Relaxed structures: amorphous SiO2/HfO2 with an oxide layer of 50% Li and 50% Tm

Each slab has the added oxide between SiO2 below and HfO2 above. Learned potentials melted, quenched and relaxed it. DFT then relaxed only its middle, for up to 12 steps.

A slab (Hf24Li4O104Si24Tm4), relaxed in r2SCAN:
160
Lattice="10.5 0 0 0 10.5 0 0 0 28" pbc="T T F"
O 0.8 4.905 5.14
O 2.121 7.28 5.124
O 3.674 9.359 5.43
O 4.831 1.484 5.534
O 0.813 2.128 5.486
O 10.127 7.461 5.495
O 3.021 3.514 5.601
Si 0.868 6.426 5.708
O 6.137 9.443 5.765
Si 1.425 3.586 5.889
O 0.05 10.174 5.899
Si 4.831 10.38 6.008
Si 3.241 7.932 6.096
Si 4.372 2.923 6.29
O 5.405 4.219 6.274
O 4.287 6.705 6.281
Si 9.913 8.779 6.449
O 6.742 6.724 6.517
Si 0.687 0.964 6.636
O 8.355 8.876 6.679
Si 6.857 8.357 6.761
Si 5.452 5.758 6.887
O 1.055 6.288 7.327
O 2.126 0.716 7.378
O 1.073 3.748 7.464
O 2.691 8.242 7.614
O 4.603 10.493 7.6
O 4.023 2.496 7.833
O 10.264 1.556 7.859
O 0.096 8.623 7.911
Si 3.498 0.993 8.231
Si 1.317 7.613 8.217
O 6.269 8.581 8.247
O 5.309 5.519 8.494
Si 0.381 2.865 8.618
Li 8.535 1.898 8.879
O 9.517 3.426 9.254
O 3.241 0.838 9.776
O 1.55 7.298 9.819
O 1.293 2.661 9.925
Si 6.125 8.756 9.859
Si 5.031 5.84 10.017
O 3.419 5.521 10.181
Li 3.044 2.908 10.303
O 5.429 7.369 10.384
O 7.627 9.01 10.397
O 5.289 10.035 10.404
O 8.742 1.037 10.492
O 5.882 4.713 10.785
Si 2.244 6.351 10.954
Si 4.038 0.319 11.131
Si 8.359 10.183 11.25
Tm 9.963 2.712 11.322
O 4.326 1.909 11.67
O 8.362 3.979 11.748
O 1.101 5.495 11.754
O 9.691 9.487 11.899
Si 6.924 4.496 12.02
O 3.243 10.019 12.18
O 3.14 6.931 12.261
O 7.319 0.098 12.489
O 3.702 4.325 12.636
O 6.886 5.948 12.757
O 0.149 1.254 12.87
Si 4.518 2.932 12.907
O 6.086 3.389 12.979
Li 2.479 8.793 13.169
Si 10.422 10.211 13.189
Si 0.73 5.395 13.387
Si 3.547 5.771 13.401
O 0.233 3.876 13.658
O 10.187 6.447 13.917
Si 7.779 0.545 13.963
O 8.19 2.14 14.05
O 0.824 9.162 13.995
O 2.161 5.615 14.232
O 4.837 6.138 14.33
Si 6.559 6.116 14.324
O 9.099 10.15 14.29
O 4.241 2.404 14.402
O 7.397 7.304 15.015
Tm 9.452 8.033 14.991
Hf 9.784 2.771 15.09
O 7.082 4.772 15.105
O 6.78 0.425 15.196
Li 2.482 2.146 15.262
Tm 6.211 2.736 15.3
O 0.576 1.455 15.584
O 8.585 1.986 16.696
O 9.745 4.183 16.737
O 9.633 6.895 16.875
O 5.531 4.034 17.018
O 9.406 9.658 16.995
O 2.602 1.487 17.068
O 5.744 1.513 17.132
O 2.334 4.212 17.117
Tm 7.655 5.659 17.063
O 5.721 6.64 17.136
O 2.37 6.723 17.098
O 2.434 9.504 17.115
Hf 0.804 0.253 17.201
Hf 7.485 0.284 17.342
O 5.801 9.494 17.261
Hf 4.071 5.55 17.503
Hf 0.704 5.572 17.482
Hf 4.144 0.255 17.623
O 0.473 1.766 18.5
Hf 9.217 2.928 18.513
Hf 2.336 2.861 18.604
Hf 5.896 8.036 18.635
Hf 9.393 8.232 18.601
Hf 5.826 2.893 18.667
O 7.715 7.083 18.7
Hf 2.349 8.122 18.65
O 7.578 1.684 18.905
O 7.638 4.269 18.872
O 0.595 6.994 18.936
O 4.102 1.727 19.034
O 4.073 6.977 18.967
O 0.631 9.551 19.024
O 7.679 9.552 19.04
O 0.546 4.271 19.059
O 4.07 4.277 19.102
O 4.047 9.488 19.151
O 2.345 3.136 20.733
O 5.842 3.138 20.735
O 9.344 3.132 20.737
O 2.344 8.384 20.749
O 5.843 8.385 20.749
O 9.343 8.382 20.747
O 2.345 0.41 20.936
O 5.847 0.41 20.938
O 9.345 0.405 20.941
O 2.344 5.662 20.933
O 5.85 5.662 20.938
O 9.347 5.66 20.934
Hf 0.595 4.548 21.219
Hf 7.597 4.548 21.222
Hf 4.096 4.55 21.219
Hf 0.596 9.796 21.232
Hf 4.095 9.797 21.232
Hf 7.594 9.796 21.234
Hf 2.346 1.887 22.318
Hf 5.846 1.886 22.319
Hf 9.346 1.882 22.32
Hf 2.346 7.129 22.328
Hf 5.847 7.131 22.33
Hf 9.347 7.128 22.328
O 4.096 0.739 22.749
O 0.598 3.177 22.689
O 4.092 3.178 22.689
O 7.591 3.175 22.691
O 0.595 5.982 22.749
O 4.095 5.983 22.748
O 0.596 8.424 22.704
O 4.094 8.424 22.704
O 7.591 8.422 22.705
O 0.596 0.738 22.75
O 7.596 0.737 22.754
O 7.601 5.982 22.752

A slab (Hf24Li4O104Si24Tm4), relaxed in r2SCAN:
160
Lattice="10.5 0 0 0 10.5 0 0 0 28" pbc="T T F"
O 8.537 1.519 5.127
O 7.318 6.586 5.229
O 7.627 9.33 5.163
O 8.149 4.062 5.402
O 9.685 7.836 5.359
O 0.241 3.421 5.47
O 1.026 5.926 5.633
Si 9.214 2.897 5.786
O 5.529 4.662 5.774
Si 8.112 7.9 5.793
Si 7.677 0.293 5.858
O 2.837 4.144 6.021
Si 7.079 5.138 5.963
Si 0.442 7.311 6.212
O 6.146 0.677 6.291
Si 1.261 4.443 6.271
O 1.574 8.473 6.478
Si 4.309 4.074 6.699
O 4.557 2.524 7.012
O 8.451 0.153 7.275
O 9.367 2.627 7.384
O 7.882 7.853 7.414
Si 5.653 1.527 7.61
O 7.405 5.312 7.555
O 10.353 6.924 7.662
O 3.285 7.091 7.775
O 0.984 4.418 7.891
Si 2.449 8.462 7.861
Si 8.473 1.536 8.144
O 4.376 4.827 8.134
O 7.002 2.208 8.214
O 3.362 9.729 8.209
Si 7.291 6.694 8.403
O 5.745 7.101 8.552
Si 4.351 6.326 8.71
O 5.11 0.812 8.929
Si 0.139 7.531 9.192
O 1.499 8.394 9.153
O 9.062 0.95 9.53
Si 0.762 4.578 9.51
Si 3.969 10.351 9.555
O 7.93 6.533 9.867
O 9.684 8.725 9.86
O 0.52 6.156 9.97
O 9.87 3.923 10.143
O 1.969 3.782 10.226
O 3.946 6.125 10.268
O 2.839 0.586 10.429
O 4.612 9.174 10.446
Si 9.491 10.223 10.538
O 6.331 4.415 10.594
Li 6.991 2.642 10.848
Li 4.175 3.981 10.815
Si 7.129 5.688 11.057
Tm 1.725 2.061 11.433
O 0.14 0.431 11.476
O 6.052 1.276 11.655
Si 9.409 3.993 11.725
O 6.061 6.86 11.68
Li 3.085 9.438 11.725
O 8.311 10.105 11.668
Si 4.466 6.346 11.801
Tm 6.2 9.504 11.824
O 8.643 2.606 12.023
O 8.383 5.276 12.078
O 3.608 2.49 12.314
O 3.271 7.323 12.429
Si 4.806 1.462 12.637
O 0.22 4.046 12.658
O 4.457 5.029 12.675
O 4.398 10.399 12.828
Hf 9.213 0.965 13.148
O 0.844 7.631 13.535
Si 2.301 6.911 13.724
O 6.269 8.744 13.796
O 0.393 1.811 14.042
O 5.309 2.093 14.118
Li 8.471 5.845 14.136
O 2.141 5.356 14.206
O 9.637 9.778 14.176
O 2.474 0.071 14.522
O 7.852 1.414 14.51
Tm 4.107 4.041 14.545
Si 10.296 8.349 14.591
Hf 0.623 3.962 14.716
O 8.918 7.518 14.747
Tm 4.332 9.489 14.805
O 3.115 7.654 14.9
Si 1.605 1.243 15.127
O 2.401 2.718 15.124
Si 6.419 1.541 15.253
O 9.465 4.843 15.307
Hf 7.514 8.936 15.355
O 6.068 0.028 15.679
O 5.126 5.261 15.885
O 0.577 8.564 15.998
O 0.922 0.847 16.546
O 6.16 2.532 16.462
O 6.618 7.74 16.549
O 0.391 3.357 16.652
Hf 2.364 7.739 16.814
O 3.971 9.144 16.871
O 8.526 9.498 17.13
O 1.112 6.136 17.189
Hf 9.451 4.689 17.413
Hf 5.614 6.057 17.585
Hf 0.022 9.714 17.822
O 7.932 6.087 17.871
O 3.622 6.544 17.922
O 8.297 3.243 17.993
Hf 1.32 2.328 18.212
O 2.802 3.713 18.198
O 2.848 1.067 18.343
O 1.885 8.964 18.261
Hf 7.79 8.015 18.416
Hf 6.488 2.636 18.453
Hf 3.84 10.027 18.616
Hf 2.132 5.387 18.705
O 5.619 4.372 18.805
O 5.482 0.821 18.932
O 9.8 8.105 18.89
O 0.061 0.845 18.976
O 0.293 4.319 18.99
O 5.789 7.824 18.951
O 1.579 2.587 20.633
O 6.826 2.592 20.612
O 1.577 6.092 20.635
O 6.824 6.096 20.614
O 1.578 9.594 20.634
O 6.824 9.603 20.61
O 4.297 2.594 20.816
O 9.551 2.589 20.82
O 4.295 6.096 20.812
O 9.552 6.093 20.823
O 4.295 9.595 20.814
O 9.551 9.592 20.818
Hf 0.169 0.841 21.115
Hf 5.414 0.845 21.095
Hf 0.166 4.341 21.117
Hf 5.413 4.346 21.096
Hf 0.167 7.843 21.117
Hf 5.412 7.847 21.093
Hf 2.833 2.591 22.214
Hf 8.074 2.59 22.201
Hf 2.833 6.093 22.215
Hf 8.074 6.094 22.202
Hf 2.833 9.593 22.215
Hf 8.075 9.594 22.199
O 1.538 0.845 22.592
O 3.982 0.842 22.632
O 6.782 0.85 22.571
O 9.224 0.84 22.633
O 1.536 4.343 22.591
O 3.981 4.345 22.63
O 6.781 4.347 22.569
O 9.22 4.34 22.633
O 1.538 7.844 22.592
O 3.982 7.843 22.631
O 9.222 7.844 22.635
O 6.782 7.852 22.564

A slab (Hf24Li4O104Si24Tm4), relaxed in r2SCAN:
160
Lattice="10.5 0 0 0 10.5 0 0 0 28" pbc="T T F"
O 0.289 7.352 5.323
O 8.168 8.371 5.322
O 7.539 0.433 5.481
O 8.546 5.795 5.531
O 2.95 8.216 5.528
O 5.524 9.154 5.453
O 7.878 3.098 5.857
Si 9.219 7.242 5.856
Si 7.068 9.426 5.923
O 3.415 0.221 6.184
O 10.325 4.081 6.228
Si 1.636 7.568 6.249
Si 4.06 9.236 6.183
O 9.895 1.526 6.25
Si 8.732 4.411 6.35
Si 8.265 1.59 6.359
O 1.94 2.366 6.377
Si 0.412 2.685 6.793
O 2.099 6.208 7.022
Si 2.875 1.327 7.227
O 1.203 8.597 7.439
O 9.375 7.399 7.473
O 7.112 9.356 7.555
O 4.313 8.902 7.734
O 7.849 1.303 7.937
O 4.19 2.051 7.873
O 8.316 4.594 7.894
Si 10.303 8.498 8.237
O 9.588 9.929 8.187
O 1.874 0.763 8.417
O 0.317 2.795 8.422
O 5.764 4.244 8.422
O 3.12 4.274 8.447
Si 2.657 5.803 8.497
Si 8.041 10.284 8.523
Si 4.426 3.384 8.776
O 3.954 6.67 8.953
Si 7.239 4.459 9.104
Si 4.324 8.213 9.209
Si 1.004 1.709 9.447
Li 8.914 2.275 9.354
O 1.41 5.926 9.514
O 7.317 5.922 9.798
O 0.09 8.172 9.797
O 5.767 8.38 9.857
O 7.544 10.258 10.043
O 7.602 3.293 10.121
O 10.254 1.135 10.233
O 4.486 3.08 10.4
O 3.258 8.692 10.357
O 1.967 2.471 10.487
Si 0.564 6.808 10.546
Si 6.796 9.062 10.904
O 9.755 6.03 11.059
Si 8.123 6.384 11.116
O 7.98 7.994 11.188
Li 6.306 2.944 11.403
Si 3.149 3.079 11.428
Li 0.344 10.355 11.526
Li 10.061 2.612 11.712
O 1.527 7.227 11.811
O 2.76 4.566 11.886
Si 2.73 8.421 11.881
O 6.076 9.55 12.232
O 7.604 5.627 12.404
O 2.069 9.773 12.392
O 3.491 2.162 12.683
O 0.365 1.401 12.799
O 8.904 3.451 12.987
O 3.699 7.678 12.979
O 9.655 9.612 13.403
Tm 2.474 5.754 13.508
Si 9.963 0.638 13.848
Tm 2.415 0.803 13.827
O 6.424 2.943 13.818
O 9.107 7.24 13.843
Hf 8.925 5.322 13.95
Tm 5.37 8.798 14.044
Si 8.06 2.728 14.139
O 8.456 1.183 14.196
O 0.491 5.18 14.283
O 4.263 4.827 14.531
Si 8.988 8.634 14.532
Si 5.728 4.168 14.678
O 3.989 10.175 14.739
O 6.912 5.296 14.792
O 7.479 9.165 14.856
O 0.511 0.485 15.052
O 8.536 3.523 15.507
O 9.665 8.652 16.054
O 5.642 3.605 16.258
O 2.351 3.643 16.449
O 9.084 5.964 16.423
O 2.389 6.248 16.386
O 5.534 8.795 16.424
Tm 0.611 4.928 16.456
O 5.742 0.861 16.57
O 2.316 0.96 16.613
O 2.183 8.94 16.574
Hf 7.313 10.098 16.744
O 9.091 0.624 16.797
O 5.656 6.079 16.804
Hf 3.911 10.097 16.827
Hf 3.897 4.894 16.866
Hf 7.384 4.941 16.861
Hf 0.551 10.14 16.896
O 0.221 3.277 17.82
Hf 2.191 2.338 18.022
Hf 9.291 7.387 17.996
Hf 2.187 7.511 18.048
O 7.551 8.588 18.031
Hf 9.16 2.097 18.137
Hf 5.682 2.196 18.08
O 7.506 3.337 18.093
Hf 5.657 7.56 18.104
O 4.028 3.426 18.302
O 0.358 8.638 18.327
O 0.478 6.117 18.409
O 3.937 8.652 18.358
O 4.003 0.895 18.525
O 3.843 6.127 18.548
O 7.536 6.118 18.549
O 7.328 0.829 18.58
O 0.509 0.888 18.552
O 2.2 2.024 20.194
O 5.697 2.021 20.193
O 9.2 2.019 20.193
O 2.193 7.272 20.189
O 5.699 7.27 20.191
O 9.202 7.269 20.191
O 2.198 4.746 20.384
O 5.7 4.744 20.384
O 9.199 4.741 20.38
O 2.2 9.998 20.385
O 5.699 9.994 20.383
O 9.199 9.993 20.382
Hf 0.45 0.614 20.676
Hf 3.95 0.615 20.677
Hf 7.45 0.612 20.675
Hf 0.448 5.863 20.673
Hf 3.949 5.862 20.672
Hf 7.451 5.861 20.673
Hf 2.198 3.278 21.777
Hf 5.699 3.276 21.776
Hf 9.199 3.277 21.775
Hf 2.197 8.526 21.773
Hf 5.698 8.527 21.772
Hf 9.199 8.526 21.774
O 0.449 1.986 22.148
O 3.95 1.987 22.149
O 7.448 1.985 22.145
O 0.448 7.235 22.147
O 3.945 7.237 22.14
O 7.451 7.235 22.143
O 0.447 4.428 22.202
O 3.948 4.428 22.202
O 7.45 4.427 22.203
O 0.448 9.677 22.203
O 3.949 9.677 22.202
O 7.448 9.676 22.202

A slab (Hf24Li4O104Si24Tm4), relaxed in r2SCAN:
160
Lattice="10.5 0 0 0 10.5 0 0 0 28" pbc="T T F"
O 8.62 4.161 5.096
O 5.714 4.137 5.289
O 0.747 5.16 5.254
O 2.702 7.331 5.382
O 5.277 7.773 5.568
O 3.892 2.138 5.716
O 7.341 6.293 5.705
Si 7.195 4.681 5.766
Si 10.064 4.243 5.916
O 3.81 9.864 5.893
O 3.202 4.806 6.005
Si 2.022 5.938 5.971
Si 4.367 3.67 6.139
Si 3.845 8.242 6.136
O 0.061 2.708 6.265
Si 6.628 7.547 6.422
O 7.486 8.92 6.354
O 9.301 0.423 6.534
Si 3.911 0.792 6.674
Si 8.727 9.537 7.185
O 7.202 4.192 7.304
O 9.757 8.275 7.268
Si 9.943 1.676 7.389
O 9.688 4.899 7.367
O 1.394 6.51 7.354
O 2.667 0.768 7.685
O 5.21 1.019 7.67
O 4.679 3.568 7.728
O 3.847 7.892 7.74
O 6.277 7.185 7.989
Si 0.535 7.675 8.074
Si 8.517 4.153 8.224
O 8.979 2.593 8.341
O 1.433 8.998 8.318
O 0.371 0.977 8.521
O 8.257 10.079 8.636
Si 1.675 0.043 8.722
Si 5.148 2.332 8.657
Si 4.896 7.31 8.847
O 6.559 2.662 9.428
O 0.004 6.985 9.437
O 8.217 5.017 9.528
O 4.413 5.936 9.549
O 4.109 2.147 9.908
O 5.055 8.331 10.05
Si 8.375 10.223 10.232
O 2.082 0.017 10.27
O 2.019 5.583 10.509
Si 0.619 6.295 10.749
O 8.196 1.215 10.848
O 9.779 9.592 10.761
Si 7.116 2.408 10.937
Si 3.594 5.63 10.93
O 7.199 9.377 10.896
Si 8.539 5.052 11.085
O 10.126 5.142 11.321
Si 5.69 9.035 11.34
Si 4.279 2.597 11.476
O 4.091 4.21 11.519
O 7.951 3.649 11.667
O 7.841 6.326 11.771
O 4.711 10.16 11.793
O 5.832 2.253 11.888
O 0.609 7.489 11.869
O 3.724 6.715 12.087
Si 10.252 8.857 12.114
Tm 2.702 10.421 12.228
O 3.275 1.938 12.557
O 6.089 8.059 12.652
Si 7.591 7.444 12.913
O 8.871 8.508 12.976
O 0.617 9.707 13.17
Li 8.257 3.615 13.627
Tm 3.996 7.207 14.054
O 3.634 9.358 14.167
Li 0.59 5.77 14.262
O 9.948 4.12 14.374
O 7.559 6.867 14.375
Li 3.14 2.149 14.479
O 6.865 2.925 14.728
O 6.018 0.145 14.836
O 9.159 1.015 15.095
O 2.441 6.242 15.066
Tm 9.897 9.279 15.085
O 1.528 1.717 15.31
Si 4.599 10.039 15.282
O 10.148 7.122 15.42
O 5.283 6.211 15.496
Hf 10.279 2.696 15.599
Hf 7.294 1.32 15.803
O 3.783 0.659 16.106
Tm 6.284 4.345 16.125
Hf 6.745 7.452 16.14
O 4.981 8.819 16.337
O 8.011 9.151 16.312
O 8.523 3.276 16.719
O 4.122 4.093 16.727
O 0.838 9.526 16.71
O 0.881 4.366 16.759
O 7.773 5.839 16.834
Hf 2.8 5.686 16.907
Hf 9.858 5.98 16.917
Hf 1.968 0.703 16.996
O 6.056 2.386 17.357
O 0.301 1.814 17.606
O 7.997 0.911 17.847
O 1.181 6.658 17.797
O 3.871 6.911 17.999
O 9.364 7.507 18.223
O 6.54 7.728 18.18
O 2.774 1.984 18.389
Hf 4.435 3.14 18.43
Hf 4.605 8.622 18.437
Hf 7.971 9.37 18.355
Hf 7.875 2.824 18.505
Hf 1.032 3.37 18.543
Hf 0.753 8.476 18.473
O 2.683 9.568 18.738
Li 7.655 6.338 18.793
O 6.306 4.262 18.935
O 2.762 4.49 18.934
O 9.667 4.258 18.951
O 6.108 9.987 19.045
O 9.825 9.839 19.065
O 0.974 3.256 20.608
O 4.472 3.261 20.605
O 7.981 3.256 20.608
O 0.977 8.505 20.616
O 4.476 8.509 20.613
O 7.985 8.504 20.616
O 0.973 0.533 20.811
O 4.474 0.535 20.805
O 7.977 0.531 20.81
O 0.975 5.783 20.809
O 4.477 5.787 20.801
O 7.978 5.784 20.805
Hf 2.726 4.673 21.089
Hf 6.226 4.674 21.089
Hf 9.726 4.671 21.093
Hf 2.723 9.921 21.098
Hf 6.224 9.922 21.097
Hf 9.726 9.919 21.102
Hf 0.974 2.01 22.196
Hf 4.473 2.011 22.19
Hf 7.975 2.008 22.194
Hf 0.977 7.256 22.2
Hf 4.478 7.257 22.195
Hf 7.979 7.255 22.199
O 2.725 0.865 22.62
O 6.223 0.864 22.618
O 9.723 0.863 22.624
O 2.723 3.306 22.564
O 6.223 3.304 22.56
O 9.724 3.304 22.569
O 2.73 6.11 22.617
O 6.227 6.111 22.616
O 9.726 6.109 22.621
O 2.725 8.553 22.572
O 6.228 8.553 22.569
O 9.729 8.551 22.578

A slab (Hf24Li4O104Si24Tm4), relaxed in r2SCAN:
160
Lattice="10.5 0 0 0 10.5 0 0 0 28" pbc="T T F"
O 3.919 6.022 5.244
O 6.755 5.609 5.254
O 9.316 6.219 5.261
O 10.026 8.776 5.26
O 8.464 3.611 5.428
O 1.366 6.71 5.426
O 8.96 0.891 5.643
Si 8.218 5.173 5.827
Si 10.4 7.28 5.828
O 2.693 2.35 5.941
Si 5.292 5.45 5.927
O 5.055 3.831 5.995
O 0.951 0.298 6.108
Si 9.948 10.167 6.11
Si 8.991 2.382 6.347
Si 2.692 6.386 6.278
O 4.995 1.237 6.635
Si 4.161 2.634 6.612
O 0.071 2.704 6.619
Si 1.38 1.749 6.706
O 3.12 7.67 7.172
O 5.299 9.043 7.246
O 5.401 6.365 7.294
O 2.547 5.173 7.371
O 8.339 5.241 7.446
O 10.437 7.407 7.459
O 9.418 9.768 7.609
O 8.08 2.36 7.701
Si 5.199 0.071 7.761
Si 4.609 7.704 7.829
O 3.86 3.095 8.134
O 1.715 1.569 8.27
O 6.625 0.3 8.469
Si 9.597 8.398 8.459
O 3.906 0.121 8.74
Si 3.162 4.442 8.699
O 8.208 7.57 8.728
Si 8.342 5.941 8.887
Si 7.477 1.574 8.984
Si 2.507 0.621 9.362
O 4.946 7.579 9.409
O 6.936 5.529 9.583
O 9.733 5.558 9.592
O 1.826 4.396 9.662
O 4.271 5.112 9.679
O 8.683 0.909 9.893
O 6.674 2.518 10.04
Si 5.496 6.137 9.98
O 10.084 8.658 9.968
O 1.867 9.813 9.981
O 10.086 3.117 10.188
Si 0.304 4.578 10.327
Li 8.47 9.483 10.545
O 2.683 1.679 10.592
Si 9.426 1.888 10.972
O 5.661 6.487 11.549
O 0.14 1.039 11.637
Si 6.649 2.542 11.722
Li 2.597 4.337 11.688
Tm 1 8.993 11.673
O 0.547 5.052 11.818
Li 6.128 8.389 11.821
Si 1.741 1.506 11.919
O 8.298 2.364 12.05
O 7.857 8.879 12.094
O 6.147 4.022 12.236
O 5.734 1.419 12.34
O 1.805 2.922 12.589
O 2.217 0.141 12.66
Si 5.528 5.409 12.781
O 2.192 7.524 12.818
O 3.88 5.356 12.948
O 5.199 8.968 13.222
Tm 4.211 0.398 13.485
Si 8.528 8.622 13.5
Tm 0.302 4.063 13.739
Si 2.844 6.411 13.745
O 9.18 7.142 13.692
O 9.762 9.722 13.684
O 6.235 6.083 14.059
O 8.893 4.593 14.429
O 1.797 5.388 14.514
O 3.508 1.863 14.811
O 0.661 2.125 14.788
O 7.49 8.584 14.818
Hf 9.822 0.726 15.036
Hf 8.089 6.16 15.029
Hf 5.223 8.329 15.007
O 3.663 6.814 15.144
O 3.646 9.52 15.183
O 8.393 2.055 15.35
Hf 2.307 2.027 16.212
O 0.799 0.279 16.509
Hf 2.417 5.389 16.536
O 5.935 9.895 16.503
O 6.256 7.156 16.582
O 8.905 10.251 16.565
Si 8.076 2.868 16.704
O 1.119 3.839 16.698
O 8.937 7.104 16.738
Tm 2.298 9.196 16.714
O 6.52 3.277 16.769
O 3.58 3.585 16.966
O 1.384 7.127 16.95
Hf 7.641 8.786 17.03
O 8.864 4.262 17.099
O 3.256 0.649 17.451
O 8.865 1.975 17.942
O 3.633 5.9 18.05
O 3.832 8.594 18.098
Hf 10.052 0.17 18.249
Hf 5.179 3.604 18.154
Hf 10.263 7.283 18.23
Hf 4.937 10.448 18.168
Hf 10.347 3.587 18.259
Hf 5.234 7.041 18.296
O 8.966 8.887 18.614
Li 2.566 7.315 18.743
O 0.974 8.944 18.712
O 0.809 1.835 18.763
O 5.755 1.764 18.766
O 6.159 5.287 18.803
O 0.612 5.432 18.798
O 6.318 8.813 18.781
O 4.896 0.1 20.414
O 10.146 0.106 20.412
O 4.9 3.601 20.414
O 10.149 3.607 20.413
O 4.902 7.106 20.417
O 10.153 7.099 20.415
O 2.171 0.1 20.608
O 7.42 0.102 20.611
O 2.174 3.601 20.61
O 7.424 3.602 20.608
O 2.179 7.1 20.608
O 7.427 7.099 20.61
Hf 1.057 1.851 20.895
Hf 6.306 1.852 20.898
Hf 1.059 5.352 20.898
Hf 6.31 5.351 20.899
Hf 1.059 8.849 20.895
Hf 6.307 8.85 20.899
Hf 3.642 0.099 21.997
Hf 8.891 0.101 21.996
Hf 3.642 3.598 21.998
Hf 8.894 3.601 21.998
Hf 3.645 7.1 22
Hf 8.896 7.1 21.998
O 2.493 1.848 22.424
O 4.933 1.85 22.367
O 7.743 1.853 22.425
O 10.184 1.853 22.364
O 4.937 5.348 22.368
O 2.495 5.351 22.428
O 7.747 5.351 22.427
O 10.187 5.351 22.37
O 2.494 8.849 22.424
O 7.745 8.849 22.425
O 4.937 8.852 22.372
O 10.186 8.853 22.363

A slab (Hf24Li4O104Si24Tm4), relaxed in r2SCAN:
160
Lattice="10.5 0 0 0 10.5 0 0 0 28" pbc="T T F"
O 8.869 8.301 5.08
O 10.175 5.834 5.201
O 0.759 0.532 5.337
O 6.502 7.397 5.327
O 6.655 10.052 5.33
O 0.396 3.266 5.383
O 6.299 2.237 5.466
O 8.28 4 5.481
O 0.887 8.255 5.641
Si 7.415 8.677 5.724
Si 10.03 7.358 5.767
Si 9.808 4.388 5.875
O 5.803 4.938 5.879
Si 6.811 3.659 6.073
Si 0.844 1.93 6.188
Si 6.358 0.833 6.311
Si 0.954 9.727 6.323
Si 6.037 6.415 6.522
O 2.39 1.992 6.751
O 4.859 0.7 7.027
O 2.43 9.941 6.991
O 7.738 0.859 7.209
O 4.779 7.23 7.164
O 9.678 7.114 7.331
O 10.159 9.803 7.345
O 10.222 1.77 7.387
O 7.6 8.695 7.366
Si 3.263 0.778 7.461
O 9.866 4.404 7.49
O 6.827 3.411 7.669
O 7.197 6.24 7.681
Si 9.21 0.554 7.856
Si 8.287 7.394 8.099
O 2.878 5.903 8.231
O 4.265 3.652 8.488
Si 3.914 7.117 8.507
O 1.61 3.67 8.849
Si 5.822 3.248 8.947
Si 0.001 4.081 8.947
O 3.128 0.879 9.088
Si 2.978 4.486 9.057
Li 0.346 7.218 9.235
O 3.003 8.297 9.169
O 5.922 1.679 9.309
O 9.001 0.186 9.424
O 8.571 7.938 9.596
O 9.649 2.958 9.697
O 0.041 5.5 9.714
O 4.963 6.669 9.667
O 6.664 9.775 10.214
O 6.275 4.038 10.28
Si 8.237 9.413 10.261
O 3.277 4.93 10.626
Si 3.148 0.775 10.717
Si 6.138 0.796 10.656
Si 2.444 8.328 10.732
O 0.932 7.853 10.931
Si 4.313 6.136 11.072
Tm 9.278 1.635 11.233
O 2.416 9.889 11.204
O 4.652 0.666 11.284
O 2.334 2.003 11.407
O 8.188 5.402 11.481
O 7.262 1.432 11.577
O 3.441 7.393 11.642
O 8.988 9.648 11.635
Si 6.776 4.725 11.689
Tm 10.205 5.508 11.774
O 5.493 5.7 12.062
O 0.102 3.373 12.222
Si 1.255 2.277 12.621
O 0.33 0.909 12.699
Tm 0.085 9.178 12.878
O 6.976 3.742 13
O 10.162 7.104 13.178
Li 8.886 3.521 13.826
O 1.779 2.485 14.102
O 4.697 2.77 14.061
O 7.739 7.065 14.216
Si 6.017 3.598 14.356
Si 9.28 6.659 14.505
O 9.443 5.048 14.628
O 9.742 9.942 14.715
O 2.294 10.445 14.922
O 5.723 5.077 14.953
O 4.839 8.443 15.102
Hf 0.475 1.024 15.247
O 9.525 2.426 15.228
Hf 6.172 7.037 15.445
Li 7.866 1.392 15.528
Tm 3.374 2.121 15.559
O 6.845 2.982 15.632
O 9.959 7.463 15.71
Hf 3.464 9.373 16.118
Hf 9.509 4.092 16.575
O 1.434 2.113 16.735
Hf 9.254 9.097 16.665
O 4.365 0.484 16.789
O 7.408 7.953 16.788
O 7.886 0.16 16.974
O 0.552 5.146 17.039
O 5.021 6.184 16.956
O 0.365 10.357 17.001
O 7.831 5.222 17.059
Hf 5.923 4.28 17.221
O 4.182 3.145 17.282
O 3.065 8.239 17.667
Li 6.429 9.438 17.782
O 9.468 2.609 18.024
O 9.621 7.896 18.3
O 6.387 2.724 18.441
Hf 0.717 1.265 18.45
Hf 0.619 6.425 18.535
Hf 7.901 1.368 18.605
Hf 4.536 1.543 18.577
Hf 7.713 6.768 18.577
Hf 4.314 6.968 18.652
O 6.037 7.963 18.903
O 2.614 0.724 18.996
O 6.057 0.296 19.069
O 6.067 5.382 19.058
O 9.489 5.484 19.146
O 2.544 5.834 19.081
O 9.554 0.262 19.155
O 0.801 1.487 20.718
O 4.304 1.482 20.717
O 7.809 1.486 20.721
O 0.804 6.737 20.73
O 4.306 6.732 20.726
O 7.812 6.735 20.725
O 0.808 4.21 20.925
O 4.304 4.206 20.915
O 7.809 4.209 20.92
O 0.808 9.457 20.918
O 4.309 9.455 20.912
O 7.812 9.457 20.915
Hf 2.559 0.072 21.197
Hf 6.06 0.073 21.201
Hf 9.56 0.076 21.203
Hf 2.557 5.324 21.213
Hf 6.057 5.323 21.206
Hf 9.558 5.326 21.214
Hf 0.806 2.734 22.308
Hf 4.305 2.735 22.303
Hf 7.807 2.737 22.307
Hf 0.809 7.991 22.312
Hf 4.31 7.989 22.307
Hf 7.811 7.989 22.308
O 2.554 1.441 22.668
O 6.056 1.442 22.674
O 9.556 1.444 22.678
O 2.558 3.883 22.74
O 6.053 3.883 22.73
O 9.556 3.885 22.74
O 2.559 6.695 22.684
O 6.062 6.693 22.678
O 9.558 6.696 22.688
O 2.562 9.138 22.731
O 6.06 9.135 22.729
O 9.56 9.14 22.735
